Relaxed structures from a DFT study of interstitial H in amorphous Ga-Zn oxide (Ga:Zn = 5:1)

They can include metastable forms and reference structures, such as a clean host or a free molecule. Learned potentials proposed many of the starting structures, and made any amorphous part.

A periodic cell (Ga60HO102Zn12, charge +1), relaxed in HSE06:
175
Lattice="12.8622 0 0 0 12.8622 0 0 0 12.8622" pbc="T T T"
Ga 5.011 7.722 0.014
Ga 4.256 1.336 0.13
O 2.605 2.089 0.136
O 12.254 6.57 0.099
O 9.637 8.393 0.109
O 10.478 1.142 0.339
O 2.129 5.699 0.334
O 7.685 1.2 0.486
O 6.704 8.346 0.471
Ga 2.535 9.89 0.51
O 8.082 5.683 0.589
O 4.961 5.97 0.631
O 1.097 8.727 0.784
Ga 8.258 7.434 0.925
O 3.859 8.708 1.045
Ga 9.889 10.041 1.023
O 0.401 0.28 1.114
O 5.733 11.056 1.056
O 2.801 11.539 1.281
O 10.537 4.67 1.365
O 0.391 3.957 1.513
Ga 3.486 5.502 1.573
Ga 11.563 0.67 1.741
Ga 12.204 5.485 1.653
Ga 6.676 9.685 1.825
O 4.604 0.989 1.899
O 8.335 10.527 1.874
Ga 7.466 1.787 2.203
Zn 12.755 8.527 2.279
O 10.989 9.37 2.334
Zn 4.515 11.918 2.308
O 6.174 3.116 2.413
O 3.293 3.806 2.399
O 10.767 12.085 2.441
Ga 1.603 12.452 2.415
Ga 1.508 3.222 2.725
O 8.454 7.85 2.679
Ga 10.329 3.47 2.762
Ga 4.528 2.52 2.921
O 8.556 3.152 2.893
O 0.583 10.99 2.905
O 11.386 1.987 3.044
O 12.696 6.657 2.964
Zn 4.052 8.271 2.999
O 3.194 6.498 3.083
O 1.759 1.484 3.204
O 5.915 8.8 3.238
Zn 8.984 11.843 3.201
O 7.631 0.357 3.339
O 5.979 5.893 3.312
Ga 7.205 4.406 3.495
Ga 11.701 10.88 3.606
Ga 9.611 8.761 3.877
Ga 7.032 7.4 4.015
O 5.305 11.683 4.11
O 2.582 12.092 4.059
O 3.2 9.518 4.224
O 1.169 4.26 4.264
O 10.849 4.422 4.258
O 12.799 9.154 4.28
O 8.205 5.707 4.38
Ga 1.518 10.215 4.394
O 10.009 10.531 4.387
Ga 2.235 5.778 4.464
Ga 2.719 0.907 4.726
O 4.244 1.943 4.692
O 10.626 7.454 4.732
Ga 12.503 7.371 4.846
Ga 6.724 12.561 4.809
Zn 11.32 1.272 4.922
O 6.105 3.925 4.998
Ga 5.206 5.534 4.987
Ga 9.848 5.822 5.049
O 12.139 12.326 4.997
O 8.129 8.528 5.066
Ga 12.422 4.221 5.221
Ga 4.385 10.53 5.199
O 1.498 7.207 5.258
O 9.659 0.667 5.674
O 3.531 5.174 5.676
O 5.736 7.093 5.693
O 7.803 11.418 5.75
Ga 5.557 2.556 6.026
O 12.332 5.809 6.048
O 6.549 0.992 6.138
O 12.389 2.623 6.091
Zn 9.889 11.636 6.061
Ga 7.343 9.698 6.194
O 1.26 10.638 6.247
O 1.726 0.926 6.264
O 5.527 9.58 6.308
Ga 0.523 12.354 6.324
O 3.783 11.47 6.723
Ga 8.348 1.289 6.765
O 8.033 3.057 6.892
O 9.929 5.585 6.896
O 3.059 8.597 7.05
Ga 1.509 7.574 7.082
Ga 4.818 7.919 7.093
O 12.551 8.043 7.118
Ga 0.956 2.323 7.221
O 10.65 10.322 7.216
O 4.819 3.269 7.54
Ga 3.47 4.912 7.547
Ga 11.407 6.621 7.606
Zn 12.485 10.045 7.633
Ga 9.119 4.178 7.714
Ga 2.551 10.279 7.692
O 2.14 3.615 7.844
O 7.869 9.168 7.892
O 12.795 12.195 8.014
O 2.024 6.213 8.192
O 4.73 6.172 8.152
Ga 4.924 11.754 8.158
O 8.818 0.465 8.371
Ga 9.618 9.418 8.357
O 10.101 7.663 8.731
O 6.539 11.222 8.737
O 4.467 0.504 8.848
O 10.27 3.18 8.78
O 1.168 9.537 8.77
O 5.083 8.586 8.884
O 0.737 1.821 8.977
Ga 4.89 2.246 9.078
O 8.256 5.179 9.057
O 12.145 5.771 9.084
O 3.567 10.86 9.238
Ga 9.854 1.516 9.427
Ga 6.678 9.435 9.394
Zn 8.055 12.027 9.638
Ga 0.111 0.056 9.696
Ga 1.947 3.053 9.682
Ga 1.017 6.055 9.711
Ga 8.793 6.839 9.746
Ga 5.374 6.844 9.822
O 6.582 2.491 9.867
O 9.444 10.504 9.86
Zn 11.208 4.443 9.977
Ga 7.081 4.252 10.07
O 7.218 7.701 10.087
O 11.343 0.86 10.319
O 3.624 2.736 10.283
Zn 3.378 12.655 10.356
Ga 3.984 9.437 10.464
O 12.558 11.183 10.532
O 1.287 4.487 10.624
Ga 0.733 9.511 10.576
O 5.803 5.307 10.752
O 1.136 7.513 10.85
O 1.592 0.115 10.904
O 8.906 1.348 11.035
O 5.649 10.061 11.033
Ga 10.887 10.618 10.988
O 9.846 6.244 11.234
O 4.318 7.685 11.164
O 11.752 8.95 11.2
O 2.417 9.88 11.491
H 4.881 2.975 11.584
O 10.664 3.723 11.612
O 7.573 12.091 11.557
Ga 7.271 2.064 11.691
Ga 11.29 2.029 11.816
O 7.87 3.849 11.778
O 4.628 12.792 11.873
O 0.184 2.36 11.992
Ga 10.969 7.523 12.005
Ga 5.951 11.495 12.153
O 5.447 2.682 12.34
Ga 9.022 0.049 12.47
Ga 1.254 0.977 12.476
Ga 9.443 4.768 12.546
O 10.138 11.316 12.549
Zn 1.335 3.915 12.559
Zn 6.367 4.96 12.715
Ga 1.186 7.163 12.657

A periodic cell (Ga60HO102Zn12, charge +1), relaxed in r2SCAN:
175
Lattice="12.8622 0 0 0 12.8622 0 0 0 12.8622" pbc="T T T"
Ga 4.598 1.441 0.038
O 12.24 6.547 0.091
O 9.585 8.3 0.091
O 10.576 1.132 0.29
O 2.736 1.829 0.255
O 2.072 5.71 0.351
O 7.819 1.153 0.534
O 7.98 5.582 0.545
O 6.677 8.312 0.463
Ga 2.545 9.871 0.49
O 4.932 5.932 0.621
O 1.067 8.754 0.78
Ga 8.187 7.328 0.916
O 3.837 8.661 1.031
Ga 9.847 9.953 0.986
O 5.715 11.036 1.032
O 0.425 0.272 1.11
H 2.67 1.729 1.223
O 2.817 11.53 1.253
O 10.473 4.743 1.418
O 0.312 3.987 1.536
Ga 3.458 5.504 1.572
Ga 12.138 5.553 1.71
Ga 11.577 0.686 1.751
Ga 6.656 9.658 1.805
O 4.648 1.018 1.871
O 8.321 10.497 1.855
Ga 7.482 1.777 2.216
O 3.264 3.78 2.344
Zn 12.753 8.58 2.3
O 10.944 9.337 2.331
Zn 4.538 11.95 2.258
Ga 1.582 12.359 2.394
O 6.19 3.109 2.478
O 10.764 12.115 2.458
O 8.419 7.8 2.662
Ga 1.453 3.3 2.774
Ga 10.326 3.483 2.777
O 0.557 10.892 2.832
Ga 4.535 2.527 2.948
O 11.429 2.02 3.047
O 8.566 3.129 2.956
O 12.706 6.708 2.997
Zn 4.036 8.261 2.983
O 1.835 1.535 3.097
O 3.165 6.495 3.094
O 5.887 8.81 3.241
Zn 8.961 11.838 3.167
O 7.609 0.333 3.345
O 5.945 5.879 3.314
Ga 7.187 4.39 3.54
Ga 11.675 10.885 3.614
Ga 9.584 8.757 3.843
Ga 6.995 7.393 4.016
O 5.25 11.719 4.091
O 2.469 12.101 4.062
O 3.183 9.529 4.189
O 1.144 4.295 4.308
O 10.846 4.453 4.264
O 12.721 9.201 4.334
O 8.165 5.703 4.418
Ga 1.489 10.186 4.399
O 9.967 10.54 4.371
Ga 2.188 5.845 4.499
Ga 2.697 0.925 4.691
O 4.225 1.95 4.713
O 10.595 7.46 4.74
Ga 6.685 12.569 4.814
Zn 11.305 1.268 4.911
Ga 12.467 7.418 4.91
O 12.173 12.344 4.934
O 6.059 3.933 5.048
Ga 5.155 5.539 4.99
O 8.107 8.534 5.043
Ga 9.816 5.832 5.057
Ga 4.376 10.522 5.182
Ga 12.387 4.236 5.266
O 1.48 7.3 5.273
O 9.652 0.659 5.654
O 3.479 5.189 5.693
O 5.706 7.106 5.677
O 7.768 11.431 5.768
Ga 5.527 2.564 6.095
O 12.355 2.621 6.105
O 12.359 5.826 6.084
Zn 9.832 11.633 6.053
O 1.71 0.955 6.236
O 6.53 0.998 6.155
Ga 7.336 9.697 6.191
O 1.259 10.634 6.247
O 5.519 9.595 6.309
Ga 0.533 12.358 6.286
O 3.783 11.499 6.69
Ga 8.342 1.284 6.761
O 8.043 3.059 6.852
O 9.938 5.576 6.897
O 3.07 8.629 7.033
Ga 1.492 7.651 7.122
Ga 4.814 7.926 7.098
O 12.506 8.073 7.1
Ga 0.942 2.335 7.223
O 10.63 10.321 7.176
O 4.774 3.301 7.607
Ga 3.441 4.923 7.567
Ga 11.393 6.628 7.619
Zn 12.467 10.072 7.627
Ga 9.092 4.187 7.718
Ga 2.567 10.313 7.687
O 2.099 3.628 7.902
O 7.859 9.139 7.882
O 12.777 12.169 7.973
O 4.714 6.184 8.149
Ga 4.953 11.752 8.128
O 2.006 6.245 8.184
Ga 9.611 9.419 8.337
O 8.848 0.46 8.359
O 10.096 7.667 8.734
O 1.173 9.492 8.736
O 4.529 0.532 8.752
O 6.567 11.232 8.75
O 10.209 3.232 8.869
O 5.093 8.595 8.88
O 0.697 1.777 8.962
O 8.171 5.233 8.977
O 12.128 5.773 9.092
Ga 4.878 2.271 9.165
O 3.576 10.889 9.218
Ga 9.856 1.523 9.441
Ga 6.689 9.445 9.407
Ga 0.11 0.016 9.659
Ga 1.879 2.999 9.728
Ga 1.001 6.057 9.696
Ga 8.761 6.843 9.721
Zn 8.071 12.055 9.666
O 6.594 2.484 9.845
Ga 5.373 6.839 9.826
O 9.443 10.498 9.845
Ga 7.075 4.249 10.05
Zn 11.097 4.55 10.044
O 7.214 7.718 10.122
Zn 3.443 0.007 10.305
O 11.375 0.871 10.314
O 3.471 2.401 10.351
Ga 3.977 9.453 10.438
O 12.549 11.152 10.485
O 1.293 4.501 10.626
Ga 0.735 9.483 10.553
O 5.787 5.292 10.747
O 1.122 7.509 10.847
O 1.617 0.02 10.871
O 8.904 1.258 11.025
O 5.644 10.046 11.031
Ga 10.881 10.585 10.977
O 4.286 7.678 11.144
O 9.861 6.181 11.175
O 11.742 8.921 11.199
O 2.407 9.866 11.474
O 8.065 3.82 11.608
O 7.662 11.963 11.599
Ga 7.349 2.088 11.722
O 10.854 3.772 11.738
Ga 11.405 2.042 11.795
O 4.763 12.853 11.802
O 0.342 2.335 11.966
Ga 10.947 7.486 11.981
Ga 5.993 11.475 12.133
Ga 1.278 0.845 12.432
Ga 9.081 0.003 12.493
O 5.764 2.76 12.504
Zn 1.05 4.101 12.536
Ga 9.434 4.742 12.548
O 10.2 11.268 12.574
Zn 6.22 4.727 12.711
Ga 1.164 7.193 12.664
Ga 4.995 7.672 12.848

A periodic cell (Ga60HO102Zn12, charge +1), relaxed in HSE06:
175
Lattice="12.8622 0 0 0 12.8622 0 0 0 12.8622" pbc="T T T"
Ga 4.593 1.439 0.039
O 12.236 6.552 0.087
O 9.595 8.303 0.098
O 10.593 1.109 0.285
O 2.731 1.82 0.257
O 2.082 5.716 0.332
O 7.841 1.17 0.546
O 7.994 5.595 0.536
O 6.686 8.31 0.459
Ga 2.55 9.857 0.486
O 4.938 5.936 0.624
O 1.079 8.741 0.778
Ga 8.197 7.334 0.916
O 3.85 8.665 1.027
Ga 9.845 9.954 0.99
O 5.734 11.038 1.025
O 0.431 0.263 1.125
H 2.667 1.724 1.222
O 2.82 11.504 1.265
O 10.48 4.728 1.41
O 0.328 4.011 1.54
Ga 3.458 5.511 1.561
Ga 12.132 5.555 1.7
Ga 11.579 0.681 1.755
Ga 6.657 9.652 1.798
O 4.633 1.02 1.866
O 8.322 10.48 1.865
Ga 7.494 1.776 2.231
O 3.273 3.791 2.335
Zn 12.749 8.591 2.291
O 10.943 9.346 2.332
Zn 4.551 11.95 2.251
Ga 1.583 12.33 2.389
O 6.195 3.087 2.517
O 10.772 12.111 2.464
O 8.428 7.79 2.662
Ga 1.466 3.321 2.771
Ga 10.324 3.487 2.78
O 0.557 10.875 2.843
Ga 4.527 2.525 2.941
O 11.41 2.014 3.043
O 8.568 3.134 2.963
O 12.682 6.718 2.982
Zn 4.034 8.27 2.985
O 1.841 1.563 3.09
O 3.158 6.502 3.077
O 5.894 8.793 3.225
Zn 8.966 11.826 3.164
O 7.615 0.325 3.349
O 5.952 5.867 3.344
Ga 7.189 4.378 3.567
Ga 11.675 10.884 3.62
Ga 9.584 8.753 3.843
Ga 7.004 7.385 4.007
O 5.242 11.725 4.102
O 2.451 12.118 4.059
O 3.181 9.541 4.196
O 1.152 4.312 4.302
O 10.854 4.458 4.26
O 12.724 9.192 4.338
O 8.175 5.698 4.421
Ga 1.483 10.178 4.409
O 9.974 10.533 4.373
Ga 2.215 5.843 4.494
Ga 2.678 0.944 4.674
O 4.215 1.957 4.706
O 10.592 7.46 4.739
Ga 6.688 12.564 4.814
Zn 11.305 1.263 4.915
Ga 12.465 7.403 4.879
O 12.183 12.341 4.937
Ga 5.188 5.536 5.028
O 8.101 8.536 5.031
O 6.076 3.93 5.08
Ga 9.822 5.832 5.06
Ga 4.368 10.532 5.192
Ga 12.396 4.245 5.257
O 1.476 7.281 5.263
O 9.656 0.652 5.672
O 3.497 5.196 5.693
O 5.72 7.105 5.704
O 7.76 11.416 5.759
O 6.537 1.003 6.141
Ga 5.51 2.55 6.087
O 12.368 2.635 6.096
O 12.347 5.835 6.07
Zn 9.822 11.619 6.054
O 1.705 0.961 6.225
Ga 7.323 9.685 6.184
O 1.262 10.635 6.248
O 5.509 9.587 6.298
Ga 0.543 12.356 6.286
O 3.777 11.481 6.711
Ga 8.344 1.287 6.761
O 8.065 3.058 6.85
O 9.944 5.577 6.897
O 3.055 8.614 7.042
Ga 1.486 7.625 7.102
Ga 4.804 7.925 7.101
O 12.518 8.066 7.117
Ga 0.941 2.333 7.219
O 10.628 10.33 7.201
O 4.77 3.282 7.604
Ga 3.439 4.921 7.564
Ga 11.394 6.634 7.616
Zn 12.471 10.07 7.62
Ga 9.098 4.19 7.715
Ga 2.56 10.296 7.698
O 2.105 3.624 7.889
O 7.858 9.147 7.874
O 12.792 12.18 7.971
Ga 4.936 11.743 8.149
O 1.996 6.233 8.177
O 4.7 6.18 8.157
Ga 9.604 9.418 8.341
O 8.833 0.477 8.371
O 10.086 7.667 8.727
O 1.165 9.515 8.749
O 6.555 11.218 8.742
O 4.532 0.523 8.771
O 10.212 3.23 8.857
O 5.085 8.59 8.878
O 0.705 1.785 8.957
O 8.181 5.221 8.985
O 12.124 5.78 9.09
Ga 4.882 2.263 9.164
O 3.57 10.876 9.226
Ga 9.852 1.531 9.442
Ga 6.681 9.435 9.392
Zn 8.06 12.046 9.65
Ga 0.103 0.022 9.657
Ga 1.888 3.006 9.709
Ga 0.996 6.059 9.691
Ga 8.76 6.838 9.716
Ga 5.371 6.837 9.824
O 9.438 10.492 9.85
O 6.588 2.488 9.857
Zn 11.101 4.538 10.029
Ga 7.075 4.247 10.051
O 7.21 7.712 10.098
Zn 3.431 0.016 10.318
O 11.378 0.892 10.303
O 3.471 2.407 10.337
Ga 3.982 9.453 10.446
O 12.537 11.161 10.493
O 1.288 4.496 10.611
Ga 0.731 9.495 10.556
O 5.792 5.294 10.739
O 1.113 7.506 10.842
O 1.6 0.037 10.878
O 8.927 1.294 11.042
O 5.651 10.052 11.024
Ga 10.875 10.587 10.98
O 4.304 7.685 11.146
O 9.859 6.195 11.174
O 11.741 8.93 11.205
O 2.406 9.855 11.476
O 8.049 3.833 11.619
O 7.641 12.024 11.583
Ga 7.356 2.095 11.734
O 10.836 3.771 11.725
Ga 11.389 2.045 11.796
O 4.746 12.846 11.816
O 0.319 2.338 11.999
Ga 10.947 7.492 11.977
Ga 5.992 11.481 12.124
Ga 1.262 0.853 12.441
Ga 9.08 0.017 12.488
O 5.768 2.749 12.515
Zn 1.056 4.103 12.529
Ga 9.434 4.75 12.539
O 10.169 11.263 12.567
Zn 6.224 4.732 12.7
Ga 1.158 7.19 12.654
Ga 5.005 7.672 12.851

A periodic cell (Ga60HO102Zn12, charge +1), relaxed in r2SCAN:
175
Lattice="12.8622 0 0 0 12.8622 0 0 0 12.8622" pbc="T T T"
Ga 5.005 7.699 0.005
Ga 4.411 1.581 0.057
O 2.661 2.179 0.141
O 12.276 6.545 0.081
O 9.602 8.298 0.081
O 10.622 1.141 0.252
O 2.148 5.734 0.418
O 7.85 1.174 0.549
O 8.006 5.589 0.549
O 6.696 8.33 0.459
Ga 2.535 9.896 0.517
O 4.974 5.958 0.637
O 1.08 8.74 0.779
Ga 8.2 7.337 0.915
O 3.851 8.699 1.047
Ga 9.85 9.954 0.974
O 5.717 11.069 1.038
O 0.455 0.356 1.11
O 2.796 11.56 1.271
O 10.517 4.706 1.378
O 0.383 3.895 1.463
Ga 3.539 5.522 1.638
Ga 12.219 5.462 1.634
Ga 11.593 0.7 1.732
Ga 6.654 9.685 1.79
O 4.558 1.027 1.859
O 8.332 10.49 1.859
Ga 7.472 1.778 2.226
Zn 12.739 8.507 2.265
O 10.973 9.352 2.304
Zn 4.534 11.983 2.253
O 3.291 3.819 2.443
O 10.772 12.132 2.44
Ga 1.62 12.464 2.437
O 6.168 3.065 2.558
Ga 1.502 3.215 2.728
O 8.452 7.786 2.664
Ga 10.313 3.489 2.759
O 8.554 3.15 2.939
O 0.572 11.002 2.876
O 11.407 2.022 3.035
Ga 4.494 2.485 2.969
O 12.717 6.634 2.957
Zn 4.054 8.295 2.999
O 3.213 6.523 3.132
O 1.765 1.482 3.236
O 5.914 8.812 3.226
Zn 8.974 11.84 3.152
O 7.628 0.333 3.347
O 5.959 5.878 3.304
Ga 7.182 4.385 3.56
Ga 11.683 10.883 3.573
Ga 9.594 8.759 3.841
Ga 7.018 7.4 4.004
O 5.278 11.719 4.082
O 2.542 12.08 4.111
O 10.827 4.457 4.244
O 3.184 9.515 4.225
O 1.141 4.263 4.253
O 12.769 9.159 4.256
O 9.986 10.536 4.35
O 8.164 5.709 4.433
Ga 1.497 10.207 4.382
Ga 2.192 5.798 4.466
O 10.616 7.462 4.728
Ga 2.697 0.897 4.784
O 4.209 1.951 4.765
Ga 12.488 7.377 4.848
Ga 6.712 12.56 4.814
Zn 11.265 1.253 4.873
Ga 5.162 5.574 4.977
O 8.12 8.539 5.044
O 12.104 12.316 4.984
O 6.073 3.973 5.094
Ga 9.822 5.838 5.053
Ga 12.389 4.229 5.198
Ga 4.355 10.57 5.176
O 1.486 7.251 5.255
O 9.632 0.661 5.661
O 3.498 5.225 5.688
O 5.714 7.139 5.671
O 7.794 11.426 5.769
Zn 9.872 11.63 6.036
Ga 5.562 2.572 6.096
O 12.267 2.627 6.068
O 12.356 5.805 6.054
O 6.529 0.988 6.154
Ga 7.337 9.701 6.189
O 1.653 0.914 6.299
O 5.512 9.635 6.309
O 1.231 10.599 6.25
Ga 0.483 12.309 6.313
O 3.751 11.495 6.708
Ga 8.331 1.27 6.778
O 7.986 3.043 6.904
O 9.941 5.564 6.894
Ga 1.501 7.584 7.09
Ga 4.837 7.969 7.096
O 12.54 8.034 7.13
O 3.056 8.591 7.086
Ga 0.776 2.28 7.213
O 10.639 10.296 7.167
H 2.975 2.877 7.431
O 2.208 3.481 7.534
O 4.712 3.265 7.602
Ga 3.463 5.032 7.553
Ga 11.412 6.596 7.615
Zn 12.462 10.018 7.644
Ga 9.068 4.188 7.712
Ga 2.544 10.294 7.702
O 7.855 9.133 7.881
O 12.759 12.155 8.012
Ga 4.945 11.736 8.132
O 1.979 6.133 8.151
O 4.749 6.22 8.157
Ga 9.609 9.407 8.329
O 8.841 0.453 8.371
O 4.541 0.522 8.748
O 10.109 7.652 8.726
O 6.572 11.239 8.741
O 1.157 9.516 8.771
O 0.57 1.833 8.95
O 10.195 3.234 8.855
O 5.111 8.618 8.89
O 8.166 5.238 8.985
O 12.166 5.727 9.082
Ga 4.853 2.259 9.189
O 3.565 10.889 9.226
Ga 6.701 9.47 9.423
Ga 9.827 1.537 9.451
Ga 1.026 6.011 9.731
Ga 8.769 6.848 9.725
Zn 8.059 12.064 9.683
Ga 0.072 12.835 9.705
Ga 5.399 6.875 9.845
O 9.439 10.486 9.842
O 6.549 2.502 9.871
Zn 11.066 4.565 10.04
Ga 1.622 2.754 10.132
Ga 7.068 4.258 10.064
O 7.233 7.743 10.14
Zn 3.443 0.005 10.312
O 11.337 0.842 10.313
O 3.382 2.358 10.266
Ga 3.979 9.48 10.464
Ga 0.74 9.477 10.583
O 12.554 11.15 10.552
O 1.434 4.505 10.666
O 5.79 5.318 10.752
O 1.163 7.488 10.845
O 1.606 0.11 10.873
O 8.866 1.28 11.024
O 5.634 10.108 11.042
Ga 10.873 10.569 10.981
O 9.879 6.169 11.167
O 4.304 7.708 11.159
O 11.75 8.905 11.189
O 2.404 9.88 11.497
O 8.043 3.821 11.623
O 7.636 11.999 11.607
O 0.414 2.35 11.737
O 10.832 3.744 11.707
O 4.704 0.076 11.849
Ga 11.446 2.046 11.758
Ga 7.304 2.089 11.759
Ga 10.969 7.469 11.987
Ga 5.948 11.56 12.144
Ga 9.086 0.028 12.479
Ga 1.398 0.94 12.502
Ga 9.439 4.723 12.548
O 5.743 2.783 12.553
Zn 1.504 3.959 12.634
O 10.18 11.273 12.562
Zn 6.236 4.736 12.717
Ga 1.205 7.169 12.665

A periodic cell (Ga60HO102Zn12, charge +1), relaxed in HSE06:
175
Lattice="12.8622 0 0 0 12.8622 0 0 0 12.8622" pbc="T T T"
Ga 5.008 7.696 0.011
Ga 4.407 1.58 0.052
O 2.661 2.181 0.114
O 12.27 6.55 0.08
O 9.608 8.3 0.086
O 10.646 1.12 0.239
O 2.156 5.742 0.402
O 8.019 5.599 0.54
O 6.7 8.326 0.457
Ga 2.536 9.887 0.517
O 7.877 1.194 0.561
O 4.977 5.96 0.648
O 1.089 8.731 0.78
Ga 8.207 7.341 0.913
O 3.86 8.704 1.044
Ga 9.847 9.954 0.974
O 5.735 11.069 1.033
O 0.464 0.359 1.117
O 2.796 11.54 1.285
O 10.523 4.69 1.376
O 0.398 3.913 1.467
Ga 3.532 5.527 1.632
Ga 12.212 5.46 1.625
Ga 11.596 0.698 1.732
Ga 6.655 9.677 1.785
O 4.538 1.032 1.852
O 8.333 10.47 1.867
Ga 7.488 1.777 2.24
Zn 4.545 11.984 2.244
Zn 12.734 8.512 2.257
O 10.972 9.361 2.3
O 3.294 3.821 2.433
O 10.779 12.131 2.439
Ga 1.623 12.456 2.437
O 6.177 3.044 2.594
Ga 1.508 3.229 2.732
O 8.46 7.776 2.661
Ga 10.312 3.493 2.767
O 8.556 3.155 2.95
O 12.696 6.638 2.943
O 0.572 11.003 2.889
O 11.389 2.016 3.031
Ga 4.491 2.485 2.958
Zn 4.05 8.302 3.002
O 3.2 6.529 3.116
Zn 8.98 11.829 3.144
O 1.762 1.496 3.231
O 5.92 8.792 3.212
O 7.635 0.323 3.347
O 5.962 5.865 3.344
Ga 7.184 4.371 3.591
Ga 11.684 10.887 3.572
Ga 9.594 8.757 3.838
Ga 7.028 7.39 3.995
O 5.273 11.724 4.091
O 2.535 12.093 4.11
O 10.835 4.458 4.246
O 12.777 9.15 4.248
O 3.183 9.527 4.229
O 1.149 4.28 4.251
O 9.996 10.529 4.348
O 8.175 5.704 4.435
Ga 1.493 10.205 4.386
Ga 2.216 5.8 4.466
O 10.614 7.462 4.721
Ga 2.686 0.909 4.77
O 4.202 1.953 4.751
Ga 12.486 7.365 4.817
Ga 6.718 12.551 4.811
Zn 11.272 1.253 4.883
Ga 5.2 5.568 5.03
O 8.115 8.54 5.03
O 12.115 12.317 4.986
O 6.09 3.964 5.128
Ga 9.83 5.839 5.057
Ga 12.398 4.239 5.198
Ga 4.348 10.58 5.185
O 1.477 7.234 5.252
O 9.639 0.655 5.675
O 3.514 5.238 5.692
O 5.735 7.134 5.711
O 7.789 11.408 5.758
O 12.341 5.817 6.043
Zn 9.863 11.617 6.034
O 6.541 0.99 6.135
Ga 5.542 2.548 6.084
O 12.295 2.639 6.064
Ga 7.325 9.687 6.181
O 1.233 10.601 6.248
O 1.655 0.916 6.288
O 5.503 9.628 6.298
Ga 0.494 12.31 6.311
O 3.748 11.477 6.727
Ga 8.335 1.275 6.774
O 8.015 3.043 6.899
O 9.943 5.569 6.897
Ga 1.486 7.579 7.077
Ga 4.827 7.971 7.101
O 12.539 8.035 7.144
O 3.042 8.579 7.091
Ga 0.799 2.283 7.21
O 10.633 10.307 7.193
H 3.011 2.911 7.43
O 2.224 3.489 7.52
O 4.698 3.22 7.591
Ga 3.433 5.052 7.554
Ga 11.41 6.604 7.616
Zn 12.462 10.023 7.638
Ga 9.074 4.193 7.712
Ga 2.538 10.28 7.709
O 7.853 9.131 7.872
O 12.778 12.163 8.009
O 1.957 6.138 8.148
O 4.726 6.21 8.172
Ga 4.932 11.716 8.154
Ga 9.599 9.406 8.333
O 8.822 0.471 8.38
O 10.098 7.654 8.725
O 6.565 11.215 8.732
O 4.561 0.5 8.777
O 1.15 9.531 8.779
O 0.583 1.842 8.941
O 10.195 3.235 8.851
O 5.105 8.605 8.889
O 8.17 5.229 8.992
O 12.158 5.735 9.084
Ga 4.857 2.243 9.184
O 3.559 10.868 9.232
Ga 9.821 1.544 9.449
Ga 6.694 9.454 9.411
Ga 1.015 6.012 9.732
Ga 8.766 6.843 9.721
Zn 8.046 12.056 9.667
Ga 0.066 12.837 9.7
Ga 5.392 6.87 9.847
O 9.432 10.48 9.846
O 6.54 2.509 9.883
Zn 11.059 4.561 10.031
Ga 1.621 2.751 10.135
Ga 7.066 4.256 10.068
O 7.229 7.736 10.123
O 3.377 2.345 10.247
Zn 3.432 0.022 10.326
O 11.341 0.863 10.295
Ga 3.982 9.48 10.476
Ga 0.734 9.486 10.583
O 12.538 11.154 10.551
O 1.436 4.503 10.653
O 5.795 5.32 10.751
O 1.151 7.486 10.844
O 1.588 0.117 10.877
O 8.888 1.313 11.038
O 5.638 10.112 11.037
Ga 10.864 10.569 10.983
O 9.877 6.18 11.166
O 4.316 7.714 11.164
O 11.748 8.913 11.196
O 2.4 9.87 11.501
O 8.033 3.831 11.63
O 7.613 12.061 11.592
Ga 11.438 2.051 11.75
O 0.405 2.357 11.735
O 10.823 3.746 11.703
Ga 7.313 2.095 11.769
O 4.686 0.065 11.865
Ga 10.967 7.474 11.983
Ga 5.946 11.563 12.138
Ga 9.088 0.043 12.471
Ga 1.384 0.952 12.502
Ga 9.44 4.726 12.542
O 5.749 2.772 12.563
Zn 1.513 3.964 12.628
O 10.149 11.269 12.554
Zn 6.237 4.74 12.712
Ga 1.198 7.168 12.66
